Relaxed surfaces of EuSi2 (P6/mmm)

Miller indices refer to the conventional cell with roughly a = 4.1 Å, c = 4.4 Å. A slab's termination, or an adsorbate's site, needn't be the most stable one. Unless it was free, the lattice is the bulk crystal's, which may come from another functional.

A (10-11) slab (4 Eu and 8 Si atoms), relaxed in r2SCAN with the first 6 atoms held:
12
Lattice="4.0521 0 0 2.026 5.5496 0 0 0 24.5363" pbc="T T F"
Si 2.026 0.919 10.451
Eu 4.052 3.32 10.908
Si 4.052 0.17 11.365
Si 2.026 4.239 13.172
Eu 2.026 1.09 13.629
Si 4.052 3.49 14.086
Si 4.052 3.191 7.682
Eu 2.026 5.495 8.183
Si 2.026 2.323 8.553
Si 4.052 2.086 15.984
Eu 2.026 4.463 16.353
Si 2.026 1.217 16.854

A (11-20) slab (12 Eu and 24 Si atoms), relaxed in r2SCAN with the first 12 atoms held:
36
Lattice="7.0358 0 0 0 8.5843 0 0 0 25.5902" pbc="T T F"
Eu 0 0 11.782
Si 2.35 2.146 11.782
Si 4.686 2.146 11.782
Eu 0 4.292 11.782
Si 2.35 6.438 11.782
Si 4.686 6.438 11.782
Eu 3.518 0 13.808
Si 1.168 2.146 13.808
Si 5.868 2.146 13.808
Eu 3.518 4.292 13.808
Si 1.168 6.438 13.808
Si 5.868 6.438 13.808
Eu 0 0 7.65
Si 2.336 2.146 7.666
Si 4.7 2.146 7.666
Eu 0 4.292 7.65
Si 2.336 6.438 7.666
Si 4.7 6.438 7.666
Eu 3.518 0 9.724
Si 1.188 2.146 9.72
Si 5.848 2.146 9.72
Eu 3.518 4.292 9.724
Si 1.188 6.438 9.72
Si 5.848 6.438 9.72
Eu 0 0 15.866
Si 2.33 2.146 15.871
Si 4.705 2.146 15.871
Eu 0 4.292 15.866
Si 2.33 6.438 15.871
Si 4.705 6.438 15.871
Eu 3.518 0 17.94
Si 1.182 2.146 17.924
Si 5.854 2.146 17.924
Eu 3.518 4.292 17.94
Si 1.182 6.438 17.924
Si 5.854 6.438 17.924

A (11-22) slab (14 Eu and 28 Si atoms), relaxed in r2SCAN with the first 18 atoms held:
42
Lattice="7.0358 0 0 0 11.8054 0 0 0 24.2994" pbc="T T F"
Eu 0 2.782 10.676
Si 1.168 5.733 10.676
Si 5.868 5.733 10.676
Eu 0 8.684 10.676
Si 1.168 11.636 10.676
Si 5.868 11.636 10.676
Si 2.35 1.221 12.15
Si 4.686 1.221 12.15
Eu 3.518 4.173 12.15
Si 2.35 7.124 12.15
Si 4.686 7.124 12.15
Eu 3.518 10.075 12.15
Si 1.168 2.612 13.623
Si 5.868 2.612 13.623
Eu 0 5.563 13.623
Si 1.168 8.515 13.623
Si 5.868 8.515 13.623
Eu 0 11.466 13.623
Eu 0 0.021 7.709
Si 1.162 2.889 7.745
Si 5.874 2.889 7.745
Eu 0 5.923 7.709
Si 1.162 8.792 7.745
Si 5.874 8.792 7.745
Si 2.329 4.414 9.086
Si 4.707 4.414 9.086
Si 2.329 10.316 9.086
Si 4.707 10.316 9.086
Eu 3.518 1.439 9.192
Eu 3.518 7.342 9.192
Eu 3.518 1.003 15.107
Eu 3.518 6.906 15.107
Si 2.329 3.932 15.213
Si 4.707 3.932 15.213
Si 2.329 9.834 15.213
Si 4.707 9.834 15.213
Eu 0 2.422 16.59
Si 1.162 5.456 16.554
Si 5.874 5.456 16.554
Eu 0 8.324 16.59
Si 1.162 11.358 16.554
Si 5.874 11.358 16.554

A (21-31) slab (10 Eu and 20 Si atoms), relaxed in r2SCAN with the first 12 atoms held:
30
Lattice="5.9079 0 0 -1.0609 8.1619 0 0 0 27.2962" pbc="T T F"
Si 0.179 6.174 11.537
Eu 0.01 3.011 11.745
Si 4.689 8.011 11.953
Si 2.969 3.512 12.805
Eu 2.8 0.349 13.014
Si 1.57 5.348 13.222
Si 5.758 0.849 14.074
Eu 4.529 5.848 14.283
Si 4.36 2.686 14.491
Si 1.579 6.349 15.343
Eu 1.41 3.186 15.551
Si 1.241 0.023 15.76
Si 4.639 5.983 7.72
Eu 4.505 2.881 7.924
Si 3.291 7.845 8.104
Si 1.559 3.316 8.9
Eu 1.427 0.177 9.181
Si 0.189 5.211 9.388
Si 4.379 0.686 10.235
Eu 3.114 5.68 10.481
Si 2.941 2.535 10.652
Si 4.388 3.662 16.645
Eu 4.215 0.518 16.815
Si 2.95 5.511 17.061
Si 1.232 0.987 17.908
Eu -0.006 6.021 18.115
Si -0.138 2.882 18.396
Si 2.977 6.514 19.192
Eu 2.823 3.316 19.373
Si 2.689 0.214 19.576

A (30-32) slab (20 Eu and 40 Si atoms), relaxed in r2SCAN with the first 18 atoms held:
60
Lattice="8.1192 0 0 0.015 14.667 0 0 0 25.7357" pbc="T T F"
Si 2.038 4.685 11.838
Si 6.098 4.685 11.838
Eu 0.015 7.131 11.84
Eu 4.075 7.131 11.84
Si 2.051 9.576 11.842
Si 6.111 9.576 11.842
Si 0.014 0.359 12.87
Si 4.074 0.359 12.87
Si 0.016 10.135 12.866
Si 4.076 10.135 12.866
Eu 2.052 12.58 12.868
Eu 6.112 12.58 12.868
Si 2.038 0.917 13.893
Si 6.098 0.917 13.893
Eu 0.015 3.363 13.895
Eu 4.075 3.363 13.895
Si 2.051 5.808 13.897
Si 6.111 5.808 13.897
Si 2.025 2.494 7.641
Si 6.123 2.508 7.637
Eu 0.007 0.16 7.768
Si 0.014 3.103 8.739
Si 0.02 7.873 8.691
Si 4.078 7.895 8.688
Si 4.074 2.931 8.753
Eu 2.06 5.51 8.759
Eu 6.091 5.513 8.757
Si 2.047 8.53 9.729
Si 6.11 8.531 9.729
Si 2.033 13.311 9.681
Si 6.14 13.306 9.688
Eu 0.024 10.921 9.821
Eu 4.082 10.932 9.789
Si 4.085 13.966 10.735
Eu 2.048 1.685 10.798
Eu 6.098 1.684 10.794
Si 0.013 4.149 10.822
Si 4.073 4.154 10.77
Si 0.026 13.943 10.779
Si 0.017 6.344 14.914
Eu 2.051 8.809 14.942
Eu 6.101 8.808 14.937
Si 4.076 6.338 14.966
Si 0.019 11.218 14.956
Si 4.08 11.194 15.001
Eu 0.021 14.24 15.915
Eu 4.082 14.228 15.947
Si 2.04 1.962 16.006
Si 6.102 1.964 16.006
Si 2.024 11.855 16.047
Si 6.131 11.848 16.055
Si 0.01 2.62 17.044
Si 4.071 2.599 17.048
Eu 2.058 4.98 16.979
Eu 6.089 4.984 16.977
Si 0.016 7.39 16.997
Si 4.075 7.562 16.981
Eu 0.025 10.333 17.967
Si 2.027 7.982 18.1
Si 6.124 8.003 18.092

A (21-32) slab (20 Eu and 40 Si atoms), relaxed in r2SCAN with the first 24 atoms held:
60
Lattice="5.9079 0 0 0.6369 18.3568 0 0 0 26.3665" pbc="T T F"
Si 6.066 6.379 11.115
Si 6.385 15.557 11.115
Si 1.55 4.54 11.49
Si 1.868 13.718 11.49
Eu 3.108 7.279 11.867
Eu 3.426 16.458 11.867
Si 4.348 0.84 12.243
Si 4.666 10.019 12.243
Si 6.058 8.18 12.618
Si 6.376 17.358 12.618
Eu 1.39 1.741 12.995
Eu 1.708 10.919 12.995
Si 2.948 4.48 13.372
Si 3.266 13.658 13.372
Si 4.339 2.641 13.746
Si 4.658 11.819 13.746
Eu 5.898 5.38 14.123
Eu 6.216 14.559 14.123
Si 1.548 8.12 14.5
Si 1.867 17.298 14.5
Si 2.939 6.281 14.875
Si 3.258 15.459 14.875
Eu 4.498 9.02 15.252
Eu 4.816 18.198 15.252
Si 4.637 4.604 7.759
Si 4.956 13.783 7.759
Si 5.965 2.764 8.135
Si 6.283 11.942 8.135
Eu 1.765 5.502 8.387
Eu 2.084 14.68 8.387
Si 3.205 8.241 8.815
Si 3.524 17.419 8.815
Si 4.72 6.471 9.191
Si 5.038 15.649 9.191
Eu 0.005 0.025 9.525
Eu 0.323 9.203 9.525
Si 1.592 2.781 9.905
Si 1.911 11.959 9.905
Si 2.99 0.881 10.302
Si 3.308 10.059 10.302
Eu 4.513 3.642 10.788
Eu 4.831 12.82 10.788
Si 5.73 2.615 15.65
Si 6.048 11.793 15.65
Si 1.219 0.742 16.023
Si 1.538 9.92 16.023
Eu 2.77 3.465 16.364
Eu 3.088 12.643 16.364
Si 4.27 6.171 16.833
Si 4.588 15.349 16.833
Si 5.764 4.358 17.263
Si 6.082 13.537 17.263
Eu 1.347 7.139 17.5
Eu 1.666 16.317 17.5
Si 2.598 0.694 17.945
Si 2.917 9.872 17.945
Si 4.366 8.031 18.262
Si 4.684 17.209 18.262
Eu 5.522 1.524 18.559
Eu 5.841 10.702 18.559

A (20-23) slab (20 Eu and 40 Si atoms), relaxed in r2SCAN with the first 20 atoms held:
60
Lattice="8.1192 0 0 2.0523 13.5889 0 0 0 26.3647" pbc="T T F"
Si 2.051 7.709 11.244
Si 6.111 7.709 11.244
Si 4.076 8.613 11.98
Si 8.135 8.613 11.98
Eu 4.075 5.444 12.166
Eu 8.134 5.444 12.166
Si 4.074 2.275 12.353
Si 8.133 2.275 12.353
Si 2.038 3.179 13.089
Si 6.098 3.179 13.089
Eu 2.037 0.011 13.275
Eu 6.097 0.011 13.275
Si 4.089 10.431 13.462
Si 8.148 10.431 13.462
Si 2.053 11.335 14.198
Si 6.113 11.335 14.198
Eu 2.052 8.166 14.385
Eu 6.112 8.166 14.385
Si 2.051 4.997 14.571
Si 6.111 4.997 14.571
Si 2.048 10.362 7.844
Si 6.107 10.362 7.844
Eu 2.05 13.543 7.794
Eu 6.11 13.543 7.794
Si 4.076 11.38 8.539
Si 8.136 11.38 8.539
Eu 4.078 8.202 8.841
Eu 8.138 8.202 8.841
Si 4.076 4.918 8.968
Si 8.135 4.918 8.968
Si 2.044 5.95 9.642
Si 6.103 5.95 9.642
Eu 2.046 2.771 9.987
Eu 6.106 2.771 9.987
Si 4.086 13.126 10.146
Si 8.146 13.126 10.146
Si 4.062 0.492 10.816
Si 8.121 0.492 10.816
Eu 2.056 10.894 11.059
Eu 6.115 10.894 11.059
Si 4.077 5.878 15.329
Si 8.136 5.878 15.329
Eu 4.071 2.708 15.438
Eu 8.131 2.708 15.438
Si 2.061 13.016 15.857
Si 6.121 13.016 15.857
Si 2.037 0.467 16.386
Si 6.097 0.467 16.386
Eu 4.085 10.791 16.622
Eu 8.144 10.791 16.622
Si 4.082 7.651 16.864
Si 8.141 7.651 16.864
Si 2.051 8.622 17.609
Si 6.11 8.622 17.609
Eu 2.046 5.38 17.755
Eu 6.106 5.38 17.755
Si 2.043 2.169 17.96
Si 6.103 2.169 17.96
Si 4.074 3.204 18.581
Si 8.134 3.204 18.581

A (21-32) slab (20 Eu and 40 Si atoms), relaxed in r2SCAN with the first 22 atoms held:
60
Lattice="5.9079 0 0 0.6369 18.3568 0 0 0 26.7434" pbc="T T F"
Si 4.348 0.84 11.492
Si 4.666 10.019 11.492
Si 6.058 8.18 11.867
Si 6.376 17.358 11.867
Eu 1.39 1.741 12.243
Eu 1.708 10.919 12.243
Si 2.948 4.48 12.62
Si 3.266 13.658 12.62
Si 4.339 2.641 12.995
Si 4.658 11.819 12.995
Eu 5.898 5.38 13.372
Eu 6.216 14.559 13.372
Si 1.548 8.12 13.749
Si 1.867 17.298 13.749
Si 2.939 6.281 14.123
Si 3.258 15.459 14.123
Eu 4.498 9.02 14.5
Eu 4.816 18.198 14.5
Si 5.738 2.581 14.877
Si 6.056 11.759 14.877
Si 1.221 0.742 15.252
Si 1.539 9.92 15.252
Eu 2.082 14.768 7.796
Si 3.253 8.257 8.117
Si 3.555 17.442 8.116
Si 5.001 15.605 8.431
Si 4.569 6.403 8.51
Eu 0.378 9.133 8.782
Eu 0.661 18.346 8.855
Si 1.848 11.927 9.125
Si 1.48 2.714 9.177
Si 3.348 10.116 9.544
Si 3 0.949 9.55
Eu 4.512 3.67 9.912
Eu 4.841 12.831 10
Si 6.108 6.425 10.276
Si 6.388 15.557 10.345
Si 1.583 4.518 10.684
Si 1.886 13.69 10.712
Eu 3.439 16.449 11.13
Eu 3.11 7.284 11.15
Eu 2.766 3.491 15.613
Eu 3.096 12.655 15.593
Si 4.319 6.249 16.032
Si 4.622 15.421 16.06
Si 5.726 4.382 16.398
Si 6.006 13.514 16.467
Eu 1.365 7.108 16.744
Eu 1.694 16.269 16.831
Si 2.568 0.633 17.194
Si 2.858 9.823 17.199
Si 4.357 8.013 17.619
Si 4.725 17.226 17.566
Eu 5.544 1.593 17.888
Eu 5.828 10.806 17.961
Si 1.636 13.536 18.234
Si 1.204 4.335 18.313
Si 2.65 2.498 18.627
Si 2.952 11.683 18.626
Eu 4.124 5.171 18.948

A (11-21) slab (12 Eu and 24 Si atoms), relaxed in r2SCAN with the first 16 atoms held:
36
Lattice="5.9079 0 0 -2.4711 11.3049 0 0 0 26.4531" pbc="T T F"
Si 4.348 0.298 11.394
Si 1.55 4.073 11.394
Si 0.158 5.95 11.394
Si 3.268 9.726 11.394
Eu 1.39 1.03 12.31
Eu 3.108 6.682 12.31
Si 4.339 1.762 13.227
Si 2.948 3.639 13.227
Si 0.15 7.415 13.227
Si -1.241 9.291 13.227
Eu -0.01 4.371 14.143
Eu 1.708 10.024 14.143
Si -0.17 1.328 15.059
Si 2.939 5.103 15.059
Si 1.548 6.98 15.059
Si -1.25 10.756 15.059
Si 1.828 8.66 7.76
Si 0.467 10.525 7.754
Eu 1.713 5.717 8.644
Eu -2.413 11.282 8.565
Si 3.011 0.774 9.52
Si 1.527 2.653 9.48
Si -1.236 6.317 9.506
Si 3.333 8.292 9.527
Eu 4.507 3.356 10.495
Eu 0.316 8.979 10.511
Eu -1.408 7.727 15.942
Eu 2.781 2.045 15.958
Si 4.276 4.627 16.934
Si 1.483 8.414 16.926
Si 0.144 10.389 16.947
Si -0.147 2.748 16.973
Eu 3.103 10.988 17.809
Eu 1.321 5.424 17.888
Si 4.349 6.181 18.699
Si 2.988 8.046 18.693

A (20-23) slab (20 Eu and 40 Si atoms), relaxed in r2SCAN with the first 22 atoms held:
60
Lattice="8.1192 0 0 2.0523 13.5889 0 0 0 26.5509" pbc="T T F"
Si 2.051 7.709 11.244
Si 6.111 7.709 11.244
Si 4.076 8.613 11.98
Si 8.135 8.613 11.98
Eu 4.075 5.444 12.166
Eu 8.134 5.444 12.166
Si 4.074 2.275 12.353
Si 8.133 2.275 12.353
Si 2.038 3.179 13.089
Si 6.098 3.179 13.089
Eu 2.037 0.011 13.275
Eu 6.097 0.011 13.275
Si 4.089 10.431 13.462
Si 8.148 10.431 13.462
Si 2.053 11.335 14.198
Si 6.113 11.335 14.198
Eu 2.052 8.166 14.385
Eu 6.112 8.166 14.385
Si 2.051 4.997 14.571
Si 6.111 4.997 14.571
Si 4.076 5.901 15.307
Si 8.135 5.901 15.307
Eu 2.055 13.52 7.714
Si 2.054 10.442 7.826
Si 6.111 10.343 7.945
Si 4.095 11.355 8.64
Si 8.131 11.346 8.657
Eu 4.078 8.211 8.829
Eu 8.143 8.21 8.825
Si 4.074 4.94 8.957
Si 8.137 4.912 8.985
Si 2.046 5.958 9.646
Si 6.103 5.973 9.623
Si 4.111 13.326 9.908
Si 8.123 13.329 9.901
Eu 2.05 2.803 10.02
Eu 6.097 2.807 10.013
Si 4.064 0.418 10.939
Si 8.123 0.423 10.889
Eu 2.052 10.905 11.069
Eu 6.114 10.901 11.091
Eu 4.073 2.709 15.46
Eu 8.134 2.705 15.482
Si 6.122 13.193 15.611
Si 2.064 13.188 15.661
Eu 4.089 10.803 16.537
Eu 8.136 10.807 16.531
Si 6.075 0.283 16.645
Si 2.063 0.281 16.65
Si 4.083 7.637 16.928
Si 8.141 7.652 16.906
Si 2.05 8.698 17.566
Si 6.112 8.67 17.594
Eu 2.044 5.4 17.726
Eu 6.108 5.399 17.722
Si 2.056 2.265 17.893
Si 6.091 2.256 17.91
Si 4.075 3.267 18.606
Si 8.132 3.168 18.725
Eu 0.013 0.091 18.837
